Relaxed structures: P6/mmm TaB2(10-11) on P63/mmc Al5C3N(0001)

6 cells of TaB2(10-11) on 8 of Al5C3N(0001), with [11-2-3] along [5-4-10]; the film is strained by +0.1% and −2.9% in the plane and +0.4% along its normal. The learned potential PET-MAD placed the film on the substrate, for up to three pairs of terminations. DFT then relaxed up to 6 Å on each side of the interface, with the rest of the substrate held and the rest of the film rigid, and the same atoms of each slab alone.

The interface (80 Al, 72 B, 48 C, 16 N and 36 Ta atoms), relaxed in r2SCAN+rVV10:
252
Lattice="-1.6611 8.6315 0 -8.3056 -2.8772 0 0 0 46.08" pbc="T T F"
N -6.642 -0.003 7.091
N -3.32 -0.003 7.091
N -8.303 2.874 7.091
N -4.981 2.874 7.091
N -1.659 2.874 7.091
N -9.965 5.751 7.091
N -6.642 5.751 7.091
N -3.32 5.751 7.091
Al -6.643 -1.921 7.23
Al -8.304 0.956 7.23
Al -4.982 0.956 7.23
Al -1.66 0.956 7.23
Al -6.643 3.833 7.23
Al -3.321 3.833 7.23
Al -4.982 6.71 7.23
Al -1.66 6.71 7.23
Al -6.643 -0.004 9.121
Al -3.321 -0.004 9.121
Al -8.304 2.873 9.121
Al -4.982 2.873 9.121
Al -1.66 2.873 9.121
Al -6.643 5.751 9.121
Al -3.321 5.75 9.121
Al -1.66 8.628 9.121
C -6.642 -1.922 9.442
C -8.304 0.955 9.442
C -4.981 0.955 9.442
C -1.659 0.955 9.442
C -6.642 3.833 9.442
C -3.32 3.833 9.442
C -4.981 6.71 9.442
C -1.659 6.71 9.442
Al -6.644 -1.918 11.353
Al -8.305 0.959 11.353
Al -4.983 0.959 11.353
Al -1.661 0.959 11.353
Al -6.644 3.836 11.353
Al -3.322 3.836 11.353
Al -4.983 6.714 11.353
Al -1.661 6.714 11.353
C -6.645 0 12.343
C -3.322 0 12.343
C 0 0 12.343
C -8.306 2.877 12.343
C -4.983 2.877 12.343
C -1.661 2.877 12.343
C -6.644 5.754 12.343
C -3.322 5.754 12.343
Al -8.306 -0.959 13.335
Al -4.983 -0.959 13.335
Al -6.644 1.918 13.335
Al -3.322 1.918 13.335
Al -8.306 4.795 13.335
Al -4.983 4.795 13.335
Al -1.661 4.795 13.335
Al -3.322 7.672 13.335
C -8.306 -0.959 15.25
C -4.983 -0.959 15.25
C -6.644 1.918 15.25
C -3.322 1.918 15.25
C -8.306 4.795 15.25
C -4.983 4.795 15.25
C -1.661 4.795 15.25
C -3.322 7.672 15.25
Al -6.645 0 15.542
Al -3.322 0 15.542
Al 0 0 15.542
Al -8.306 2.877 15.542
Al -4.983 2.877 15.542
Al -1.661 2.877 15.542
Al -6.644 5.754 15.542
Al -3.322 5.754 15.542
Al -8.306 -0.959 17.533
Al -4.983 -0.959 17.533
N -6.645 0 17.533
N -3.322 0 17.533
N 0 0 17.533
Al -6.644 1.918 17.533
Al -3.322 1.918 17.533
N -8.306 2.877 17.533
N -4.983 2.877 17.533
N -1.661 2.877 17.533
Al -8.306 4.795 17.533
Al -4.983 4.795 17.533
Al -1.661 4.795 17.533
N -6.644 5.754 17.533
N -3.322 5.754 17.533
Al -3.322 7.672 17.533
Al -6.645 0 19.523
Al -3.322 0 19.523
Al 0 0 19.523
Al -8.306 2.877 19.523
Al -4.983 2.877 19.523
Al -1.661 2.877 19.523
Al -6.644 5.754 19.523
Al -3.322 5.754 19.523
C -8.306 -0.959 19.815
C -4.983 -0.959 19.815
C -6.644 1.918 19.815
C -3.322 1.918 19.815
C -8.306 4.795 19.815
C -4.983 4.795 19.815
C -1.661 4.795 19.815
C -3.322 7.672 19.815
Al -4.992 -0.966 21.722
Al -8.28 -0.945 21.721
Al -6.676 1.932 21.748
Al -3.352 1.94 21.721
Al -8.291 4.799 21.733
Al -4.979 4.764 21.739
Al -1.679 4.779 21.732
Al -3.296 7.647 21.711
C -3.346 -0.002 22.649
C -6.667 -0.01 22.739
C -1.675 2.894 22.708
C -9.95 5.749 22.692
C -3.299 5.737 22.725
C -6.659 5.753 22.749
C -8.29 2.867 22.77
C -4.986 2.875 22.768
Al -1.688 0.953 23.574
Al -4.952 6.718 23.648
Al -6.673 -1.925 23.747
Al -5.01 0.928 23.691
Al -1.615 6.716 23.733
Al -8.355 0.943 23.758
Al -3.323 3.84 23.799
Al -6.623 3.86 23.801
C -1.724 0.932 25.435
C -4.913 6.729 25.532
C -5.034 0.89 25.624
C -6.694 -1.928 25.695
C -8.374 0.923 25.707
C -6.578 3.88 25.745
C -1.572 6.748 25.661
Al -3.345 -0.005 25.814
C -3.315 3.834 25.751
Al -6.711 0.012 25.887
Al -0.126 0.012 25.853
Al -1.707 2.775 25.939
Al -4.965 2.819 26.016
Al -8.253 2.874 26.047
Al -6.573 5.826 25.986
Al -3.276 5.798 26.021
B -7.081 -1.766 27.411
B -1.933 1.687 28.038
B -5.003 2.173 28.138
B -5.837 6.477 28.073
B -8.071 2.642 28.187
B -2.819 5.991 28.16
Ta -8.425 0.32 28.307
B -0.452 0.866 28.277
Ta -3.207 3.667 28.291
Ta -6.269 4.138 28.328
Ta -5.348 -0.15 28.395
Ta -9.303 4.602 28.372
B -7.483 6.148 28.44
Ta -2.328 -0.658 28.454
B -3.552 1.328 28.498
B -6.622 1.813 28.572
B -1.388 5.156 28.6
B -4.442 5.638 28.566
B -0.708 -0.193 30.041
B -6.819 0.716 30.041
B -7.671 5.071 30.027
B -3.762 0.273 30.076
B -1.569 4.08 30.061
B -4.619 4.571 30.065
Ta -7.229 -1.576 30.431
Ta -1.951 1.788 30.435
Ta -5.003 2.267 30.447
Ta -5.859 6.569 30.432
Ta -8.049 2.734 30.455
Ta -2.799 6.087 30.455
B -8.444 0.417 30.747
B -3.191 3.774 30.745
B -6.24 4.261 30.746
B -2.337 -0.534 30.771
B -5.389 -0.057 30.766
B -9.272 4.746 30.759
B -5.59 -1.163 32.15
B -8.629 -0.684 32.149
B -3.364 2.672 32.146
B -6.415 3.153 32.149
B -9.463 3.637 32.152
B -4.209 6.989 32.154
Ta -0.727 -0.122 32.517
Ta -3.771 0.366 32.522
Ta -6.814 0.851 32.512
Ta -1.552 4.205 32.513
Ta -4.595 4.678 32.519
Ta -7.642 5.153 32.512
B -7.2 -1.468 32.86
B -1.939 1.889 32.86
B -4.985 2.369 32.86
B -8.03 2.848 32.86
B -2.77 6.205 32.86
B -5.815 6.684 32.86
B -7.381 -2.538 34.251
B -2.121 0.819 34.251
B -5.167 1.298 34.251
B -8.212 1.778 34.251
B -2.952 5.134 34.251
B -5.997 5.614 34.251
Ta -5.561 -1.013 34.599
Ta -8.606 -0.533 34.599
Ta -3.346 2.823 34.599
Ta -6.391 3.303 34.599
Ta -9.437 3.783 34.599
Ta -4.176 7.139 34.599
B -0.693 0.033 34.942
B -3.739 0.512 34.942
B -6.784 0.992 34.942
B -1.524 4.348 34.942
B -4.569 4.828 34.942
B -7.615 5.308 34.942
B -3.928 -0.593 36.337
B -6.973 -0.114 36.337
B -1.713 3.243 36.337
B -4.759 3.723 36.337
B -7.804 4.202 36.337
B -2.544 7.559 36.337
Ta -7.367 -2.426 36.661
Ta -2.106 0.931 36.661
Ta -5.152 1.41 36.661
Ta -8.197 1.89 36.661
Ta -2.937 5.246 36.661
Ta -5.982 5.726 36.661
B -5.549 -0.926 37.015
B -8.594 -0.446 37.015
B -3.334 2.91 37.015
B -6.379 3.39 37.015
B -9.425 3.87 37.015
B -4.164 7.226 37.015
Ta -3.913 -0.482 38.65
Ta -6.958 -0.002 38.65
Ta -1.698 3.355 38.65
Ta -4.744 3.834 38.65
Ta -7.789 4.314 38.65
Ta -2.529 7.67 38.65
B -5.727 -1.974 38.836
B -0.467 1.383 38.836
B -3.512 1.862 38.836
B -6.557 2.342 38.836
B -1.297 5.699 38.836
B -4.343 6.178 38.836
B -7.355 -2.366 39.08
B -2.094 0.99 39.08
B -5.14 1.47 39.08
B -8.185 1.949 39.08
B -2.925 5.306 39.08
B -5.97 5.786 39.08

The strained slab of P6/mmm TaB2(10-11) alone (72 B and 36 Ta atoms), relaxed in r2SCAN+rVV10:
108
Lattice="-1.6611 8.6315 0 -8.3056 -2.8772 0 0 0 25.6" pbc="T T F"
B -7.243 -1.619 7.247
B -1.983 1.737 7.247
B -5.028 2.217 7.247
B -8.073 2.697 7.247
B -2.813 6.053 7.247
B -5.859 6.533 7.247
B -0.564 0.888 7.491
B -3.61 1.368 7.494
B -6.655 1.848 7.492
B -1.395 5.204 7.488
B -4.44 5.684 7.489
B -7.486 6.163 7.491
Ta -2.377 -0.609 7.689
Ta -5.423 -0.129 7.689
Ta -8.469 0.35 7.689
Ta -3.208 3.707 7.689
Ta -6.253 4.187 7.689
Ta -9.299 4.666 7.689
B -0.741 -0.189 9.33
B -3.786 0.291 9.329
B -6.832 0.77 9.33
B -1.571 4.127 9.33
B -4.617 4.607 9.33
B -7.662 5.086 9.33
Ta -7.225 -1.565 9.686
Ta -1.965 1.792 9.686
Ta -5.01 2.272 9.686
Ta -8.056 2.751 9.686
Ta -2.796 6.108 9.686
Ta -5.841 6.587 9.686
B -2.361 -0.526 10.005
B -5.407 -0.046 10.005
B -8.452 0.433 10.005
B -3.192 3.79 10.005
B -6.237 4.269 10.005
B -9.283 4.749 10.005
B -5.597 -1.157 11.397
B -8.642 -0.678 11.397
B -3.382 2.679 11.397
B -6.428 3.159 11.397
B -9.473 3.638 11.397
B -4.213 6.995 11.397
Ta -0.731 -0.11 11.766
Ta -3.777 0.37 11.766
Ta -6.822 0.85 11.766
Ta -1.562 4.206 11.766
Ta -4.607 4.686 11.766
Ta -7.653 5.165 11.766
B -7.209 -1.464 12.107
B -1.949 1.893 12.107
B -4.995 2.373 12.107
B -8.04 2.852 12.107
B -2.78 6.209 12.107
B -5.825 6.689 12.107
B -7.391 -2.534 13.498
B -2.131 0.823 13.498
B -5.176 1.302 13.498
B -8.222 1.782 13.498
B -2.962 5.138 13.498
B -6.007 5.618 13.498
Ta -5.57 -1.009 13.846
Ta -8.616 -0.529 13.846
Ta -3.356 2.828 13.846
Ta -6.401 3.307 13.846
Ta -9.446 3.787 13.846
Ta -4.186 7.143 13.846
B -0.703 0.037 14.188
B -3.748 0.516 14.188
B -6.794 0.996 14.188
B -1.534 4.353 14.188
B -4.579 4.832 14.188
B -7.624 5.312 14.188
B -3.938 -0.589 15.584
B -6.983 -0.109 15.584
B -1.723 3.247 15.584
B -4.768 3.727 15.584
B -7.814 4.206 15.584
B -2.554 7.563 15.584
Ta -7.376 -2.422 15.908
Ta -2.116 0.935 15.908
Ta -5.161 1.414 15.908
Ta -8.207 1.894 15.908
Ta -2.946 5.25 15.908
Ta -5.992 5.73 15.908
B -5.558 -0.922 16.262
B -8.604 -0.442 16.262
B -3.344 2.915 16.262
B -6.389 3.394 16.262
B -9.434 3.874 16.262
B -4.174 7.23 16.262
Ta -3.923 -0.478 17.896
Ta -6.968 0.002 17.896
Ta -1.708 3.359 17.896
Ta -4.753 3.838 17.896
Ta -7.799 4.318 17.896
Ta -2.538 7.674 17.896
B -5.737 -1.97 18.082
B -0.476 1.387 18.082
B -3.522 1.866 18.082
B -6.567 2.346 18.082
B -1.307 5.703 18.082
B -4.352 6.182 18.082
B -7.364 -2.362 18.327
B -2.104 0.995 18.327
B -5.149 1.474 18.327
B -8.195 1.954 18.327
B -2.935 5.31 18.327
B -5.98 5.79 18.327

The interface (80 Al, 72 B, 48 C, 16 N and 36 Ta atoms), relaxed in r2SCAN+rVV10:
252
Lattice="-1.6611 8.6315 0 -8.3056 -2.8772 0 0 0 46.08" pbc="T T F"
Al -6.645 -0.001 7.006
Al -3.323 -0.001 7.006
Al -0.001 -0.001 7.006
Al -8.306 2.876 7.006
Al -4.984 2.876 7.006
Al -1.662 2.876 7.006
Al -6.645 5.753 7.006
Al -3.323 5.753 7.006
C -8.306 -0.96 7.249
C -4.984 -0.96 7.249
C -6.645 1.917 7.249
C -3.323 1.917 7.249
C -8.306 4.794 7.249
C -4.984 4.794 7.249
C -1.662 4.794 7.249
C -3.323 7.671 7.249
Al -8.302 -0.961 9.191
Al -4.98 -0.961 9.191
Al -6.641 1.916 9.191
Al -3.319 1.916 9.191
Al -8.302 4.793 9.191
Al -4.98 4.793 9.191
Al -1.658 4.793 9.191
Al -3.319 7.67 9.191
C -6.644 -0.002 10.198
C -3.321 -0.002 10.198
C -8.305 2.875 10.198
C -4.983 2.875 10.198
C -1.66 2.875 10.198
C -6.644 5.753 10.198
C -3.321 5.753 10.198
C -1.66 8.63 10.198
Al -6.644 -1.919 11.183
Al -8.305 0.958 11.183
Al -4.983 0.958 11.183
Al -1.661 0.958 11.183
Al -6.644 3.835 11.183
Al -3.322 3.835 11.183
Al -4.983 6.712 11.183
Al -1.661 6.712 11.183
C -6.645 -1.918 13.096
C -8.306 0.959 13.096
C -4.983 0.959 13.096
C -1.661 0.959 13.096
C -6.645 3.836 13.096
C -3.322 3.836 13.096
C -4.983 6.713 13.096
C -1.661 6.713 13.096
Al -6.645 0 13.388
Al -3.322 0 13.388
Al 0 0 13.388
Al -8.306 2.877 13.388
Al -4.983 2.877 13.388
Al -1.661 2.877 13.388
Al -6.644 5.754 13.388
Al -3.322 5.754 13.388
Al -6.645 -1.918 15.379
N -6.645 0 15.379
N -3.322 0 15.379
N 0 0 15.379
Al -8.306 0.959 15.379
Al -4.983 0.959 15.379
Al -1.661 0.959 15.379
N -8.306 2.877 15.379
N -4.983 2.877 15.379
N -1.661 2.877 15.379
Al -6.645 3.836 15.379
Al -3.322 3.836 15.379
N -6.644 5.754 15.379
N -3.322 5.754 15.379
Al -4.983 6.713 15.379
Al -1.661 6.713 15.379
Al -6.645 0 17.369
Al -3.322 0 17.369
Al 0 0 17.369
Al -8.306 2.877 17.369
Al -4.983 2.877 17.369
Al -1.661 2.877 17.369
Al -6.644 5.754 17.369
Al -3.322 5.754 17.369
C -6.645 -1.918 17.661
C -8.306 0.959 17.661
C -4.983 0.959 17.661
C -1.661 0.959 17.661
C -6.645 3.836 17.661
C -3.322 3.836 17.661
C -4.983 6.713 17.661
C -1.661 6.713 17.661
Al -6.645 -1.918 19.576
Al -8.306 0.959 19.576
Al -4.983 0.959 19.576
Al -1.661 0.959 19.576
Al -6.645 3.836 19.576
Al -3.322 3.836 19.576
Al -4.983 6.713 19.576
Al -1.661 6.713 19.576
C -6.645 0 20.568
C -3.322 0 20.568
C 0 0 20.568
C -8.306 2.877 20.568
C -4.983 2.877 20.568
C -1.661 2.877 20.568
C -6.644 5.754 20.568
C -3.322 5.754 20.568
Al -5.009 -0.956 21.543
Al -8.3 4.778 21.542
Al -3.337 7.664 21.533
Al -8.327 -0.94 21.565
Al -6.628 1.925 21.594
Al -3.326 1.935 21.589
Al -4.956 4.781 21.561
Al -1.633 4.791 21.579
C -5.035 -0.957 23.448
C -8.292 4.781 23.443
C -3.349 7.669 23.429
C -8.349 -0.944 23.484
C -6.616 1.917 23.533
C -3.333 1.924 23.526
C -4.932 4.783 23.471
C -1.608 4.79 23.502
Al -3.364 -0.001 23.732
Al -6.605 5.728 23.714
Al -1.662 8.625 23.692
Al -6.696 0.011 23.795
Al -8.267 2.871 23.843
Al -3.269 5.736 23.778
Al -4.978 2.893 23.874
Al -1.693 2.9 23.852
Al -3.336 7.696 25.537
Al -5.035 -1.007 25.575
Al -8.29 4.862 25.621
N -1.679 8.589 25.639
Al -8.356 -1.039 25.708
N -3.379 -0.093 25.746
N -6.619 5.758 25.656
Al -4.942 4.885 25.825
N -3.249 5.829 25.764
N -6.699 -0.098 25.886
Al -3.342 1.846 25.859
N -8.223 2.973 25.891
Al -6.622 1.904 25.965
N -1.68 2.846 25.951
N -4.942 2.929 25.955
Al -1.615 4.854 25.966
B -0.505 0.633 28.109
B -7.439 5.904 28.108
B -3.553 1.118 28.174
B -6.621 1.589 28.215
B -1.381 4.934 28.211
B -4.42 5.413 28.164
Ta -6.97 -0.742 28.45
Ta -1.74 2.603 28.399
Ta -4.814 3.083 28.41
Ta -3.926 -1.22 28.528
B -2.117 0.267 28.502
Ta -7.866 3.558 28.47
B -6.04 5.061 28.546
B -9.057 5.541 28.462
Ta -2.58 6.912 28.532
B -5.17 0.754 28.596
B -8.242 1.226 28.632
B -3.001 4.574 28.616
B -8.426 0.151 30.144
B -3.174 3.509 30.145
B -6.218 3.998 30.143
B -2.325 -0.783 30.17
B -5.373 -0.315 30.158
B -9.254 4.489 30.154
Ta -0.513 0.73 30.528
Ta -3.553 1.212 30.529
Ta -6.606 1.684 30.527
Ta -1.357 5.028 30.527
Ta -4.408 5.506 30.525
Ta -7.447 5.995 30.528
B -6.997 -0.64 30.842
B -1.743 2.715 30.832
B -4.793 3.195 30.836
B -7.835 3.678 30.849
B -3.949 -1.117 30.863
B -2.567 7.036 30.865
B -7.189 -1.744 32.243
B -1.925 1.615 32.241
B -4.972 2.092 32.239
B -8.02 2.571 32.239
B -2.763 5.927 32.244
B -5.809 6.406 32.245
Ta -2.33 -0.696 32.614
Ta -5.374 -0.212 32.607
Ta -8.415 0.267 32.602
Ta -3.153 3.619 32.605
Ta -6.198 4.094 32.608
Ta -9.246 4.574 32.612
B -0.497 0.828 32.953
B -3.542 1.308 32.953
B -6.588 1.787 32.953
B -1.328 5.144 32.953
B -4.373 5.624 32.953
B -7.419 6.103 32.953
B -3.724 0.237 34.344
B -6.77 0.717 34.344
B -1.509 4.074 34.344
B -4.555 4.553 34.344
B -7.6 5.033 34.344
B -2.34 8.389 34.344
Ta -7.164 -1.594 34.692
Ta -1.904 1.763 34.692
Ta -4.949 2.242 34.692
Ta -7.994 2.722 34.692
Ta -2.734 6.078 34.692
Ta -5.779 6.558 34.692
B -2.296 -0.548 35.034
B -5.342 -0.069 35.034
B -8.387 0.411 35.034
B -3.127 3.767 35.034
B -6.172 4.247 35.034
B -9.218 4.726 35.034
B -5.531 -1.174 36.43
B -8.577 -0.695 36.43
B -3.316 2.662 36.43
B -6.362 3.141 36.43
B -9.407 3.621 36.43
B -4.147 6.978 36.43
Ta -0.664 -0.13 36.754
Ta -3.709 0.349 36.754
Ta -6.755 0.829 36.754
Ta -1.495 4.186 36.754
Ta -4.54 4.665 36.754
Ta -7.585 5.145 36.754
B -7.152 -1.507 37.108
B -1.892 1.85 37.108
B -4.937 2.329 37.108
B -7.982 2.809 37.108
B -2.722 6.165 37.108
B -5.768 6.645 37.108
Ta -5.516 -1.063 38.743
Ta -8.562 -0.583 38.743
Ta -3.301 2.773 38.743
Ta -6.347 3.253 38.743
Ta -9.392 3.732 38.743
Ta -4.132 7.089 38.743
B -2.07 0.802 38.928
B -5.115 1.281 38.928
B -8.161 1.761 38.928
B -2.9 5.117 38.928
B -5.946 5.597 38.928
B -8.991 6.076 38.928
B -0.652 -0.07 39.173
B -3.697 0.409 39.173
B -6.743 0.889 39.173
B -1.483 4.245 39.173
B -4.528 4.725 39.173
B -7.573 5.205 39.173
